Relaxed structures: I41md TaAs(001) on Pbca ZnAs(100)

9 cells of TaAs(001) on 2 of ZnAs(100), with [100] along [011]; the film is strained by +3.3% and −1.1% in the plane and −0.6% along its normal. The learned potential PET-MAD placed the film on the substrate, for up to three pairs of terminations. DFT then relaxed up to 6 Å on each side of the interface, with the rest of the substrate held and the rest of the film rigid, and the same atoms of each slab alone.

The interface (100 As, 36 Ta and 64 Zn atoms), relaxed in r2SCAN+rVV10:
200
Lattice="7.2148 7.5307 0 -7.2148 7.5307 0 0 0 48" pbc="T T F"
As -0.565 0.799 7.458
As -3.038 4.56 7.453
As 4.177 4.56 7.453
As -0.565 8.33 7.458
Zn -4.521 6.079 8.549
Zn 2.693 6.079 8.549
Zn 0.923 2.309 8.557
Zn 0.923 9.84 8.557
Zn -1.099 4.926 8.858
Zn -2.499 8.694 8.868
Zn 4.716 8.694 8.868
Zn -1.099 12.456 8.858
As 0.463 6.848 9.13
As -4.061 10.615 9.129
As 3.153 10.615 9.129
As 0.463 14.379 9.13
As -0.515 3.058 10.514
As -3.086 6.817 10.513
As 4.129 6.817 10.513
As -0.515 10.589 10.514
Zn 0.83 0.99 11.14
Zn -4.432 4.752 11.137
Zn 2.783 4.752 11.137
Zn 0.83 8.521 11.14
Zn -0.83 6.522 11.467
Zn -2.771 10.288 11.47
Zn 4.444 10.288 11.47
Zn -0.83 14.053 11.467
As 0.539 4.55 12.103
As -4.14 8.314 12.104
As 3.075 8.314 12.104
As 0.539 12.081 12.103
As -0.534 0.765 13.343
As -3.074 4.53 13.343
As 4.141 4.53 13.343
As -0.534 8.295 13.343
Zn 0.836 2.761 13.9
Zn -4.444 6.526 13.9
Zn 2.771 6.526 13.9
Zn 0.836 10.291 13.9
Zn -0.836 4.77 14.34
Zn -2.771 8.535 14.34
Zn 4.444 8.535 14.34
Zn -0.836 12.301 14.34
As 0.534 6.766 14.897
As -4.141 10.531 14.897
As 3.073 10.531 14.897
As 0.534 14.297 14.897
As -0.534 3.001 16.173
As -3.074 6.766 16.173
As 4.141 6.766 16.173
As -0.534 10.531 16.173
Zn 0.836 1.005 16.73
Zn -4.444 4.77 16.73
Zn 2.771 4.77 16.73
Zn 0.836 8.535 16.73
Zn -0.836 6.526 17.171
Zn -2.771 10.291 17.171
Zn 4.444 10.291 17.171
Zn -0.836 14.057 17.171
As 0.534 4.53 17.728
As -4.141 8.295 17.728
As 3.073 8.295 17.728
As 0.534 12.061 17.728
As -0.534 0.765 19.004
As -3.074 4.53 19.004
As 4.141 4.53 19.004
As -0.534 8.295 19.004
Zn 0.836 2.761 19.561
Zn -4.444 6.526 19.561
Zn 2.771 6.526 19.561
Zn 0.836 10.291 19.561
Zn -0.836 4.77 20.001
Zn -2.771 8.535 20.001
Zn 4.444 8.535 20.001
Zn -0.836 12.301 20.001
As 0.534 6.766 20.558
As -4.141 10.531 20.558
As 3.073 10.531 20.558
As 0.534 14.297 20.558
As -0.534 3.001 21.834
As -3.074 6.766 21.834
As 4.141 6.766 21.834
As -0.534 10.531 21.834
Zn 0.836 1.005 22.391
Zn -4.444 4.77 22.391
Zn 2.771 4.77 22.391
Zn 0.836 8.535 22.391
Zn -0.836 6.526 22.831
Zn -2.771 10.291 22.831
Zn 4.444 10.291 22.831
Zn -0.836 14.057 22.831
As 0.534 4.53 23.389
As -4.141 8.295 23.389
As 3.073 8.295 23.389
As 0.534 12.061 23.389
As -0.452 0.739 24.595
As 4.087 4.534 24.687
As -3.033 4.555 24.809
As -0.56 8.238 24.808
Zn -4.549 6.42 25.016
Zn 0.894 10.221 25.075
Zn 0.822 2.881 25.235
Zn 2.65 6.538 25.241
Zn -0.938 12.726 25.427
Zn -2.784 8.739 25.505
Zn 4.536 8.717 25.535
As -4.139 10.516 26.239
As 3 10.489 26.221
As 0.637 14.339 26.233
As 0.465 6.72 26.427
Zn -1.299 4.875 26.594
As -0.57 2.583 27.248
As 4.182 6.918 27.221
Zn -6.236 7.734 28.56
Zn 0.511 8.325 28.621
Zn 3.09 10.975 28.618
Zn -3.659 10.543 28.657
As -3.781 8.038 28.776
Zn 5.747 8.374 28.772
As -0.936 10.55 28.758
Zn -1.613 13.186 28.797
As 0.899 3.396 28.943
Zn 2.962 5.446 28.881
Zn 0.403 5.875 28.874
As 3.028 8.364 28.897
As 0.915 12.538 28.883
As -2.186 5.024 29.087
Ta -5.194 9.357 30.766
Ta -2.86 6.863 30.888
Ta 1.897 6.984 30.937
Ta 4.346 9.524 30.909
Ta -2.769 11.877 30.945
Ta -0.389 14.404 30.895
Ta -0.454 4.426 30.996
Ta -0.418 9.414 31.029
Ta 2.019 11.932 31.067
As -0.43 1.882 31.802
As 2.01 4.423 31.826
As 4.397 6.896 31.808
As -5.224 6.904 31.872
As -0.483 6.911 31.901
As -2.841 9.401 31.851
As 1.972 9.456 31.898
As -0.399 11.925 31.926
As -2.816 4.415 31.975
Ta -1.602 3.12 33.85
Ta 0.773 5.627 33.82
Ta 3.188 8.148 33.795
Ta -6.455 8.164 33.806
Ta -4.032 10.678 33.8
Ta -1.65 13.193 33.814
Ta -4.053 5.662 33.883
Ta -1.644 8.171 33.856
Ta 0.78 10.668 33.869
As 0.793 3.128 34.772
As -1.628 5.645 34.795
As 3.172 5.652 34.772
As 0.781 8.146 34.776
As -4.054 8.177 34.782
As 5.58 8.156 34.774
As -1.641 10.678 34.783
As 3.193 10.656 34.791
As 0.753 13.194 34.788
Ta -0.431 1.883 36.719
Ta -2.836 4.394 36.719
Ta 1.974 4.394 36.719
Ta -5.241 6.904 36.719
Ta -0.431 6.904 36.719
Ta 4.379 6.904 36.719
Ta -2.836 9.414 36.719
Ta 1.974 9.414 36.719
Ta -0.431 11.924 36.719
As -0.431 4.393 37.69
As -2.836 6.903 37.69
As 1.974 6.903 37.69
As -5.241 9.414 37.69
As -0.431 9.414 37.69
As 4.379 9.414 37.69
As -2.836 11.924 37.69
As 1.974 11.924 37.69
As -0.431 14.434 37.69
Ta 0.768 3.134 39.682
Ta -1.637 5.644 39.682
Ta 3.173 5.644 39.682
Ta -4.042 8.154 39.682
Ta 0.768 8.154 39.682
Ta 5.578 8.154 39.682
Ta -1.637 10.664 39.682
Ta 3.173 10.664 39.682
Ta 0.768 13.175 39.682
As -1.638 3.133 40.636
As -4.043 5.644 40.636
As 0.767 5.644 40.636
As -6.447 8.154 40.636
As -1.638 8.154 40.636
As 3.172 8.154 40.636
As -4.043 10.664 40.636
As 0.767 10.664 40.636
As -1.638 13.174 40.636

The strained slab of I41md TaAs(001) alone (36 As and 36 Ta atoms), relaxed in r2SCAN+rVV10:
72
Lattice="7.2148 7.5307 0 -7.2148 7.5307 0 0 0 24" pbc="T T F"
As 2.013 4.126 6.508
As -0.537 7.073 6.612
As -0.861 11.384 6.665
As -1.766 3.809 7.514
Ta -5.151 9.277 7.609
Ta 4.337 9.036 7.935
Ta -0.567 9.199 7.921
Ta 1.623 6.381 7.959
Ta -3.084 11.608 7.953
As -0.369 1.19 8.307
As 4.248 6.548 8.433
As -4.978 6.665 8.351
As 1.85 9.099 8.479
Ta 0.311 12.503 8.647
Ta 0.713 3.703 8.748
As -2.935 9.095 8.671
Ta -1.518 5.998 8.782
Ta 3.113 11.447 8.767
Ta -1.741 2.939 10.215
Ta -6.362 7.995 10.396
Ta 3.212 8.045 10.441
Ta 0.772 5.733 10.512
Ta -4.074 10.604 10.468
Ta 0.728 10.558 10.499
Ta -1.684 13.025 10.519
Ta -1.613 8.12 10.65
Ta -4.037 5.7 10.695
As 0.702 3.083 11.395
As 5.639 8.039 11.417
As 3.183 10.623 11.442
As -1.619 5.591 11.482
As 3.145 5.563 11.478
As 0.8 8.1 11.495
As -4.055 8.166 11.5
As -1.664 10.639 11.493
As 0.721 13.085 11.462
Ta -0.447 1.828 13.408
Ta -2.852 4.338 13.408
Ta 1.958 4.338 13.408
Ta -5.257 6.849 13.408
Ta -0.447 6.848 13.408
Ta 4.363 6.848 13.408
Ta -2.852 9.359 13.408
Ta 1.958 9.359 13.408
Ta -0.447 11.869 13.408
As -0.447 4.338 14.378
As -2.851 6.848 14.378
As 1.958 6.848 14.378
As -5.256 9.358 14.378
As -0.447 9.358 14.378
As 4.363 9.358 14.378
As -2.851 11.868 14.378
As 1.958 11.868 14.378
As -0.446 14.379 14.378
Ta 0.753 3.078 16.371
Ta -1.652 5.589 16.371
Ta 3.158 5.589 16.371
Ta -4.057 8.099 16.371
Ta 0.753 8.099 16.371
Ta 5.563 8.099 16.371
Ta -1.652 10.609 16.371
Ta 3.158 10.609 16.371
Ta 0.753 13.119 16.371
As -1.653 3.078 17.325
As -4.058 5.588 17.325
As 0.752 5.588 17.325
As -6.463 8.098 17.325
As -1.653 8.098 17.325
As 3.157 8.098 17.325
As -4.058 10.609 17.325
As 0.752 10.609 17.325
As -1.653 13.119 17.325
